Relaxed structures: R-3m YOF(0001) on C2221 Y3TaO7(110)

4 cells of YOF(0001) on 1 of Y3TaO7(110), with [10-10] along [1-10]; the film is strained by −1.9% and −2.0% in the plane and +2.1% along its normal. The learned potential PET-MAD placed the film on the substrate, for up to three pairs of terminations. DFT then relaxed up to 6 Å on each side of the interface, with the rest of the substrate held and the rest of the film rigid, and the same atoms of each slab alone.

The interface (24 F, 66 O, 6 Ta and 42 Y atoms), relaxed in r2SCAN+rVV10:
138
Lattice="6.424 0 0 0 7.4245 0 0 0 50.4" pbc="T T F"
O 3.732 2.911 6.693
O 6.274 3.998 7.867
O 6.212 7.154 7.853
O 3.835 5.577 7.962
O 2.575 0.383 8.132
Ta 4.356 3.655 8.165
Y 0.972 1.955 8.302
Y 1.386 5.593 8.305
Ta 4.405 7.366 8.49
O 5.034 1.823 8.835
O 2.386 3.604 8.914
O 4.414 7.16 10.334
O 1.075 1.746 10.431
O 4.543 3.871 10.367
O 1.115 5.653 10.486
Y 5.363 1.853 11.154
Y 2.407 3.727 11.155
Y 2.109 0 11.609
Y 5.491 5.468 11.563
O 3.306 1.867 12.179
O 3.402 5.568 12.234
O 6.317 0.188 12.438
O 6.19 3.405 12.534
O 1.991 7.236 13.932
O 5.908 5.568 14.018
O 1.942 4.02 14.083
Ta 0.054 0 14.433
Y 3.046 1.91 14.424
Ta 0.062 3.712 14.42
Y 3.494 5.622 14.429
O 4.599 0.308 14.77
O 0.632 1.856 14.835
O 4.549 3.524 14.921
O 0.35 7.117 16.319
O 0.224 3.9 16.415
O 3.138 1.856 16.619
O 3.221 5.568 16.678
Y 1.034 1.802 17.25
Y 4.434 3.712 17.303
Y 4.208 0 17.62
Y 1.185 5.515 17.672
O 5.422 1.856 18.245
O 5.505 5.568 18.304
O 1.995 0.188 18.508
O 1.869 3.405 18.604
O 4.078 7.207 20.033
O 4.072 3.981 20.082
O 1.608 5.564 20.104
Ta 2.141 0.011 20.473
Y 5.141 1.918 20.523
Ta 2.199 3.696 20.487
Y 5.601 5.577 20.502
O 0.251 0.286 20.897
O 2.737 1.84 20.866
O 0.285 3.486 20.957
O 2.385 7.157 22.386
O 2.434 3.848 22.508
O 5.181 2.018 22.726
O 5.302 5.455 22.691
Y 3.145 1.639 23.413
Y 0.257 3.694 23.354
Y 3.239 5.63 23.647
Y 6.328 7.418 23.569
O 1.115 1.786 24.245
O 1.127 5.587 24.387
O 4.246 0.011 24.457
F 3.403 2.345 25.523
F 6.135 3.684 25.619
F 3.388 5.35 25.828
F 0.011 0.018 25.858
Y 1.078 1.883 26.726
Y 1.101 5.582 26.741
Y 4.356 7.414 26.805
Y 4.319 3.709 27.051
O 2.216 0.052 27.289
O 2.096 3.708 27.432
O 5.391 1.845 27.464
O 5.424 5.573 27.476
O 1.105 1.843 29.135
O 1.129 5.608 29.143
O 4.304 3.715 29.23
O 4.316 7.423 29.156
Y 2.188 0.016 29.712
Y 2.133 3.721 29.749
Y 5.403 1.831 29.762
Y 5.41 5.598 29.763
F 0.038 0.008 30.831
F 3.24 1.855 30.825
F 0.043 3.72 30.818
F 3.247 5.582 30.829
F 2.179 0.006 32.182
F 5.391 1.863 32.182
F 2.179 3.719 32.182
F 5.391 5.575 32.182
Y 0.038 0.007 33.264
Y 3.25 1.863 33.264
Y 0.038 3.719 33.264
Y 3.25 5.575 33.264
O 4.321 0.006 33.849
O 1.109 1.862 33.849
O 4.321 3.718 33.849
O 1.109 5.574 33.849
O 0.038 0.007 35.571
O 3.25 1.863 35.571
O 0.038 3.719 35.571
O 3.25 5.575 35.571
Y 4.32 0.007 36.156
Y 1.108 1.863 36.156
Y 4.32 3.719 36.156
Y 1.108 5.575 36.156
F 2.179 0.006 37.237
F 5.391 1.862 37.237
F 2.179 3.718 37.237
F 5.391 5.574 37.237
F 4.321 0.006 38.593
F 1.109 1.863 38.593
F 4.321 3.719 38.593
F 1.109 5.575 38.593
Y 2.179 0.007 39.685
Y 5.391 1.863 39.685
Y 2.179 3.719 39.685
Y 5.391 5.575 39.685
O 0.038 0.006 40.274
O 3.25 1.862 40.274
O 0.038 3.718 40.274
O 3.25 5.574 40.274
O 2.179 0.005 41.965
O 5.391 1.861 41.965
O 2.179 3.717 41.965
O 5.391 5.574 41.965
Y 0.037 0.005 42.564
Y 3.249 1.861 42.564
Y 0.037 3.717 42.564
Y 3.249 5.574 42.564
F 4.32 0.007 43.668
F 1.108 1.863 43.668
F 4.32 3.719 43.668
F 1.108 5.575 43.668

The strained slab of R-3m YOF(0001) alone (24 F, 24 O and 24 Y atoms), relaxed in r2SCAN+rVV10:
72
Lattice="6.424 0 0 0 7.4245 0 0 0 32" pbc="T T F"
F 0.041 0.011 7.055
F 3.253 1.867 7.055
F 0.041 3.723 7.055
F 3.253 5.58 7.055
Y 4.324 0.011 8.159
Y 1.112 1.867 8.159
Y 4.324 3.723 8.159
Y 1.112 5.579 8.159
O 2.182 0.011 8.754
O 5.394 1.867 8.754
O 2.182 3.723 8.754
O 5.394 5.579 8.754
O 4.324 0.011 10.441
O 1.112 1.867 10.441
O 4.324 3.723 10.442
O 1.112 5.58 10.441
Y 2.182 0.011 11.034
Y 5.395 1.867 11.034
Y 2.182 3.724 11.034
Y 5.394 5.58 11.034
F 0.041 0.012 12.114
F 3.253 1.868 12.114
F 0.041 3.724 12.114
F 3.253 5.58 12.114
F 2.184 0.009 13.485
F 5.396 1.865 13.485
F 2.184 3.721 13.485
F 5.396 5.577 13.485
Y 0.042 0.009 14.567
Y 3.254 1.865 14.567
Y 0.042 3.722 14.567
Y 3.254 5.578 14.567
O 4.325 0.009 15.151
O 1.113 1.865 15.151
O 4.325 3.721 15.151
O 1.113 5.577 15.151
O 0.043 0.009 16.873
O 3.255 1.865 16.873
O 0.043 3.722 16.873
O 3.255 5.578 16.873
Y 4.325 0.01 17.459
Y 1.113 1.866 17.459
Y 4.325 3.722 17.459
Y 1.113 5.578 17.459
F 2.183 0.009 18.54
F 5.395 1.865 18.54
F 2.183 3.721 18.54
F 5.395 5.577 18.54
F 4.325 0.009 19.895
F 1.113 1.865 19.895
F 4.325 3.721 19.895
F 1.113 5.577 19.895
Y 2.184 0.01 20.987
Y 5.396 1.866 20.987
Y 2.184 3.722 20.987
Y 5.396 5.578 20.987
O 0.043 0.009 21.577
O 3.255 1.865 21.577
O 0.043 3.721 21.577
O 3.255 5.577 21.577
O 2.183 0.008 23.268
O 5.396 1.864 23.268
O 2.183 3.72 23.268
O 5.396 5.576 23.268
Y 0.042 0.008 23.866
Y 3.254 1.864 23.866
Y 0.042 3.72 23.866
Y 3.254 5.576 23.866
F 4.325 0.01 24.971
F 1.113 1.866 24.971
F 4.325 3.722 24.971
F 1.113 5.578 24.971

The interface (24 F, 66 O, 6 Ta and 42 Y atoms), relaxed in r2SCAN+rVV10:
138
Lattice="6.424 0 0 0 7.4245 0 0 0 50.4" pbc="T T F"
O 2.3 3.737 7.089
O 5.466 1.874 7.238
O 5.433 5.501 7.446
Y 3.35 1.954 7.797
Y 0.265 3.684 7.944
Y 3.425 5.281 8.207
Y 6.245 7.416 8.285
O 1.406 5.785 8.827
O 1.305 1.722 8.857
O 4.07 0.171 9.065
O 4.047 3.376 9.221
O 6.279 3.981 10.603
O 6.242 7.205 10.6
O 3.817 5.548 10.674
Y 0.97 1.871 11.042
Y 1.382 5.624 11.025
Ta 4.402 3.713 11.094
Ta 4.317 7.417 11.069
O 2.455 0.242 11.515
O 4.941 1.852 11.48
O 2.455 3.516 11.563
O 4.545 3.9 13.049
O 4.671 7.117 12.953
O 1.036 1.856 13.254
O 1.118 5.568 13.312
Y 5.355 1.802 13.885
Y 2.332 3.712 13.937
Y 2.106 0 14.255
Y 5.507 5.515 14.307
O 3.32 1.856 14.879
O 3.402 5.568 14.938
O 6.317 0.188 15.143
O 6.19 3.405 15.239
O 1.991 7.236 16.637
O 5.908 5.568 16.722
O 1.942 4.02 16.787
Ta 0.054 0 17.137
Y 3.046 1.91 17.128
Ta 0.062 3.712 17.125
Y 3.494 5.622 17.134
O 4.599 0.308 17.475
O 0.632 1.856 17.54
O 4.549 3.524 17.625
O 0.35 7.117 19.023
O 0.224 3.9 19.119
O 3.154 1.835 19.333
O 3.192 5.58 19.362
Y 1.07 1.824 19.963
Y 4.393 3.706 20.08
Y 4.246 0.001 20.266
Y 1.151 5.516 20.323
O 5.507 1.813 20.932
O 5.418 5.582 20.931
O 2.018 0.185 21.299
O 1.959 3.457 21.309
O 1.269 5.55 22.53
O 4.22 3.756 22.609
O 4.22 7.354 22.648
Y 5.244 1.856 23.127
Y 5.469 5.543 23.098
Ta 2.241 3.794 23.167
Ta 2.229 7.258 23.19
O 2.705 1.841 23.535
O 0.418 0.185 23.849
O 0.408 3.494 23.854
O 3.043 5.541 24.049
F 2.453 0.065 25.436
F 5.321 1.832 25.391
F 5.528 5.551 25.378
F 2.445 3.606 25.453
Y 0.194 3.68 26.396
Y 3.402 5.545 26.447
Y 0.188 7.416 26.404
Y 3.373 1.836 26.581
O 1.202 1.833 27.046
O 1.25 5.55 26.986
O 4.503 3.704 27.077
O 4.498 7.389 27.079
O 3.385 1.835 28.788
O 0.204 3.699 28.758
O 3.389 5.546 28.769
O 0.2 7.396 28.759
Y 1.26 5.547 29.337
Y 1.233 1.835 29.367
Y 4.484 3.707 29.354
Y 4.481 7.387 29.355
F 5.537 1.835 30.427
F 2.332 3.691 30.438
F 5.54 5.547 30.431
F 2.331 7.403 30.437
F 1.26 1.835 31.797
F 4.472 3.691 31.797
F 1.26 5.547 31.797
F 4.472 7.403 31.797
Y 5.542 1.835 32.878
Y 2.33 3.691 32.878
Y 5.542 5.547 32.878
Y 2.33 7.403 32.878
O 3.402 1.834 33.463
O 0.19 3.69 33.463
O 3.402 5.546 33.463
O 0.19 7.403 33.463
O 5.543 1.835 35.185
O 2.331 3.691 35.185
O 5.543 5.547 35.185
O 2.331 7.403 35.185
Y 3.401 1.835 35.77
Y 0.189 3.691 35.77
Y 3.401 5.547 35.77
Y 0.189 7.403 35.77
F 1.259 1.834 36.851
F 4.471 3.69 36.851
F 1.259 5.546 36.851
F 4.471 7.402 36.851
F 3.401 1.835 38.207
F 0.189 3.691 38.207
F 3.401 5.547 38.207
F 0.189 7.403 38.207
Y 1.26 1.835 39.299
Y 4.472 3.691 39.299
Y 1.26 5.547 39.299
Y 4.472 7.404 39.299
O 5.543 1.834 39.889
O 2.331 3.69 39.889
O 5.543 5.546 39.889
O 2.331 7.403 39.889
O 1.26 1.833 41.579
O 4.471 3.689 41.579
O 1.26 5.545 41.579
O 4.471 7.402 41.579
Y 5.542 1.833 42.178
Y 2.33 3.689 42.178
Y 5.542 5.546 42.178
Y 2.33 7.402 42.178
F 3.401 1.835 43.282
F 0.189 3.691 43.282
F 3.401 5.547 43.282
F 0.189 7.404 43.282
